Relaxed structures: I-42d CdSnAs2(101) on Cmcm CaSO4(100)

2 cells of CdSnAs2(101) on 2 of CaSO4(100), with [010] along [010]; the film is strained by +3.6% and +1.0% in the plane and −1.8% along its normal. The learned potential PET-MAD placed the film on the substrate, for up to three pairs of terminations. DFT then relaxed up to 6 Å on each side of the interface, with the rest of the substrate held and the rest of the film rigid, and the same atoms of each slab alone.

The interface (40 As, 24 Ca, 20 Cd, 96 O, 24 S and 20 Sn atoms), relaxed in r2SCAN+rVV10:
224
Lattice="6.1802 0 0 0 13.9425 0 0 0 61.44" pbc="T T F"
O 6.127 1.747 6.656
O 0.054 5.233 6.658
O 6.127 8.718 6.656
O 0.054 12.204 6.658
O 1.854 0.574 7.664
S 0.934 1.746 7.725
O 1.854 2.918 7.667
O 4.328 4.059 7.667
S 5.246 5.231 7.729
O 4.326 6.402 7.671
O 1.854 7.545 7.664
S 0.934 8.717 7.725
O 1.854 9.889 7.667
O 4.328 11.03 7.667
S 5.246 12.202 7.729
O 4.326 13.373 7.671
Ca 4.066 1.745 7.903
Ca 2.111 5.231 7.902
Ca 4.066 8.716 7.903
Ca 2.111 12.203 7.902
O 0.186 1.744 9.018
O 5.996 5.231 9.02
O 0.186 8.715 9.018
O 5.996 12.202 9.02
O 3.147 1.741 10.11
O 3.034 5.231 10.11
O 3.147 8.712 10.11
O 3.034 12.202 10.11
O 4.911 0.56 11.292
Ca 0.917 1.743 11.284
S 4.026 1.743 11.301
O 4.91 2.926 11.291
O 1.27 4.045 11.289
S 2.154 5.229 11.301
Ca 5.262 5.229 11.285
O 1.269 6.411 11.293
O 4.911 7.532 11.292
Ca 0.917 8.714 11.284
S 4.026 8.714 11.301
O 4.91 9.897 11.291
O 1.27 11.017 11.289
S 2.154 12.2 11.301
Ca 5.262 12.201 11.285
O 1.269 13.383 11.293
O 3.157 1.743 12.493
O 3.023 5.228 12.493
O 3.157 8.714 12.493
O 3.023 12.2 12.493
O 0.067 1.743 13.589
O 6.114 5.228 13.589
O 0.067 8.714 13.589
O 6.114 12.2 13.589
O 1.824 0.563 14.777
S 0.94 1.743 14.777
Ca 4.013 1.743 14.777
O 1.824 2.922 14.777
O 4.356 4.049 14.777
Ca 2.167 5.228 14.777
S 5.24 5.228 14.777
O 4.356 6.408 14.777
O 1.824 7.535 14.777
S 0.94 8.714 14.777
Ca 4.013 8.714 14.777
O 1.824 9.894 14.777
O 4.356 11.02 14.777
Ca 2.167 12.2 14.777
S 5.24 12.2 14.777
O 4.356 13.379 14.777
O 0.067 1.743 15.966
O 6.114 5.228 15.966
O 0.067 8.714 15.966
O 6.114 12.2 15.966
O 3.157 1.743 17.061
O 3.023 5.228 17.061
O 3.157 8.714 17.061
O 3.023 12.2 17.061
O 4.914 0.563 18.25
Ca 0.923 1.743 18.25
S 4.03 1.743 18.25
O 4.914 2.922 18.25
O 1.266 4.049 18.25
S 2.15 5.228 18.25
Ca 5.257 5.228 18.25
O 1.266 6.408 18.25
O 4.914 7.535 18.25
Ca 0.923 8.714 18.25
S 4.03 8.714 18.25
O 4.914 9.894 18.25
O 1.266 11.02 18.25
S 2.15 12.2 18.25
Ca 5.257 12.2 18.25
O 1.266 13.379 18.25
O 3.157 1.743 19.438
O 3.023 5.228 19.438
O 3.157 8.714 19.438
O 3.023 12.2 19.438
O 0.067 1.743 20.534
O 6.114 5.228 20.534
O 0.067 8.714 20.534
O 6.114 12.2 20.534
O 1.824 0.557 21.737
S 0.936 1.739 21.731
O 1.824 2.921 21.745
O 4.358 4.039 21.735
Ca 2.17 5.225 21.742
S 5.243 5.224 21.729
O 4.355 6.403 21.738
O 1.848 7.522 21.674
S 0.958 8.698 21.711
Ca 4.034 8.71 21.691
O 1.832 9.891 21.727
S 5.245 12.212 21.73
O 4.349 13.388 21.719
Ca 4.006 1.742 21.761
O 4.365 11.024 21.758
Ca 2.177 12.197 21.754
O 0.06 1.734 22.927
O 6.121 5.221 22.923
O 0.086 8.666 22.902
O 6.125 12.24 22.921
O 3.214 8.604 23.904
O 3.265 1.731 24.05
O 2.904 5.207 24.013
O 2.989 12.307 24.051
O 4.931 9.898 25.037
Ca 0.959 8.704 25.12
S 4.055 8.71 25.122
Ca 0.967 1.726 25.183
Ca 5.213 5.212 25.163
O 4.956 7.539 25.241
O 1.265 11.02 25.191
Ca 5.239 12.189 25.177
S 4.025 1.726 25.335
S 2.151 5.21 25.299
S 2.171 12.188 25.289
O 4.941 0.551 25.388
O 4.945 2.897 25.39
O 1.233 4.039 25.364
O 1.24 6.387 25.371
O 1.257 13.354 25.423
O 3.128 8.8 26.257
O 3.046 1.723 26.418
O 3.136 5.219 26.377
O 3.104 12.081 26.422
As 0.482 9.435 28.007
Cd 2.433 7.849 28.37
Cd 2.057 11.355 28.912
As 0.725 13.651 29.158
As 4.229 6.369 29.384
Sn 5.499 8.568 30.124
As 0.896 3.806 30.298
Sn 2.11 1.527 30.416
As 3.976 10.706 30.624
Sn 5.489 12.764 31.216
Sn 2.47 5.759 31.266
As 4.087 0.959 31.968
As 0.99 7.865 32.031
Cd 5.653 3.123 32.515
Cd 2.419 10.031 32.656
As 3.985 5.074 33.292
As 0.842 12.096 33.257
Cd 2.426 0.189 33.941
Cd 5.516 7.161 33.941
As 0.924 2.302 34.635
As 4.014 9.274 34.635
Sn 2.422 4.405 35.287
Sn 5.512 11.376 35.287
As 0.95 6.513 35.955
As 4.04 13.485 35.955
Sn 5.514 1.652 36.619
Sn 2.424 8.623 36.619
As 4.013 3.751 37.273
As 0.923 10.723 37.273
Cd 5.515 5.864 37.967
Cd 2.425 12.836 37.967
As 0.88 0.982 38.632
As 3.97 7.953 38.632
Cd 2.426 3.072 39.296
Cd 5.516 10.043 39.296
As 0.924 5.185 39.989
As 4.014 12.156 39.989
Sn 5.512 0.317 40.642
Sn 2.422 7.288 40.642
As 4.04 2.425 41.309
As 0.95 9.396 41.309
Sn 5.514 4.535 41.973
Sn 2.424 11.506 41.973
As 4.013 6.634 42.628
As 0.923 13.605 42.628
Cd 2.425 1.776 43.321
Cd 5.515 8.747 43.321
As 0.88 3.865 43.986
As 3.97 10.836 43.986
Cd 2.426 5.955 44.65
Cd 5.516 12.926 44.65
As 4.014 1.097 45.344
As 0.924 8.068 45.344
Sn 5.512 3.2 45.996
Sn 2.422 10.171 45.996
As 4.04 5.308 46.664
As 0.95 12.279 46.664
Sn 2.424 0.446 47.328
Sn 5.514 7.417 47.328
As 0.923 2.546 47.983
As 4.013 9.517 47.983
Cd 2.425 4.659 48.676
Cd 5.515 11.63 48.676
As 0.898 6.725 49.327
As 3.957 13.687 49.35
Cd 5.499 1.844 49.965
Cd 2.561 8.671 50.082
As 4.033 3.964 50.633
As 0.994 10.83 50.598
Sn 5.563 6.05 51.365
Sn 2.38 12.977 51.355
As 0.917 1.132 51.961
Sn 5.196 10.298 52.16
As 3.99 8.013 52.292
Sn 2.461 3.228 52.637
As 1.11 5.43 53.298
As 3.796 12.104 53.406
Cd 5.021 0.521 53.493
Cd 5.496 3.906 54.266
As 3.611 2.329 54.797

The strained slab of I-42d CdSnAs2(101) alone (40 As, 20 Cd and 20 Sn atoms), relaxed in r2SCAN+rVV10:
80
Lattice="6.1802 0 0 0 13.9425 0 0 0 40.32" pbc="T T F"
As 0.519 9.451 6.638
Cd 2.399 7.875 7.172
Cd 1.919 11.257 7.97
As 4.196 6.371 8.149
As 0.712 13.621 8.083
Sn 5.556 8.566 8.82
As 0.91 3.781 9.176
Sn 2.082 1.488 9.36
As 4.007 10.652 9.479
Sn 2.479 5.76 10.093
Sn 5.468 12.735 10.118
As 0.945 7.833 10.825
As 4.1 0.951 10.86
Cd 5.658 3.125 11.386
Cd 2.42 9.952 11.495
As 3.977 5.065 12.136
As 0.858 12.047 12.12
Cd 2.428 0.161 12.794
Cd 5.518 7.132 12.794
As 0.926 2.274 13.488
As 4.016 9.245 13.488
Sn 2.424 4.377 14.141
Sn 5.514 11.348 14.141
As 0.952 6.485 14.808
As 4.042 13.456 14.808
Sn 5.516 1.623 15.472
Sn 2.426 8.595 15.472
As 4.015 3.723 16.127
As 0.925 10.694 16.127
Cd 5.517 5.836 16.82
Cd 2.427 12.807 16.82
As 0.882 0.954 17.485
As 3.972 7.925 17.485
Cd 2.428 3.044 18.149
Cd 5.518 10.015 18.149
As 0.926 5.157 18.843
As 4.016 12.128 18.843
Sn 5.514 0.288 19.495
Sn 2.424 7.26 19.495
As 4.042 2.397 20.163
As 0.952 9.368 20.163
Sn 5.516 4.506 20.827
Sn 2.426 11.477 20.827
As 4.015 6.606 21.482
As 0.925 13.577 21.482
Cd 2.427 1.748 22.175
Cd 5.517 8.719 22.175
As 0.882 3.836 22.839
As 3.972 10.808 22.839
Cd 2.428 5.927 23.504
Cd 5.518 12.898 23.504
As 4.016 1.068 24.197
As 0.926 8.04 24.197
Sn 5.514 3.171 24.85
Sn 2.424 10.143 24.85
As 4.042 5.279 25.517
As 0.952 12.251 25.517
Sn 2.426 0.418 26.181
Sn 5.516 7.389 26.181
As 0.925 2.517 26.836
As 4.015 9.489 26.836
Cd 2.427 4.63 27.529
Cd 5.517 11.602 27.529
As 0.9 6.697 28.181
As 3.959 13.658 28.204
Cd 5.501 1.816 28.818
Cd 2.563 8.642 28.936
As 4.035 3.935 29.486
As 0.996 10.801 29.452
Sn 5.565 6.021 30.218
Sn 2.382 12.948 30.209
As 0.919 1.104 30.814
Sn 5.198 10.269 31.013
As 3.992 7.984 31.146
Sn 2.463 3.199 31.491
As 1.112 5.402 32.151
Cd 5.022 0.492 32.347
As 3.799 12.075 32.259
Cd 5.498 3.878 33.12
As 3.613 2.301 33.65
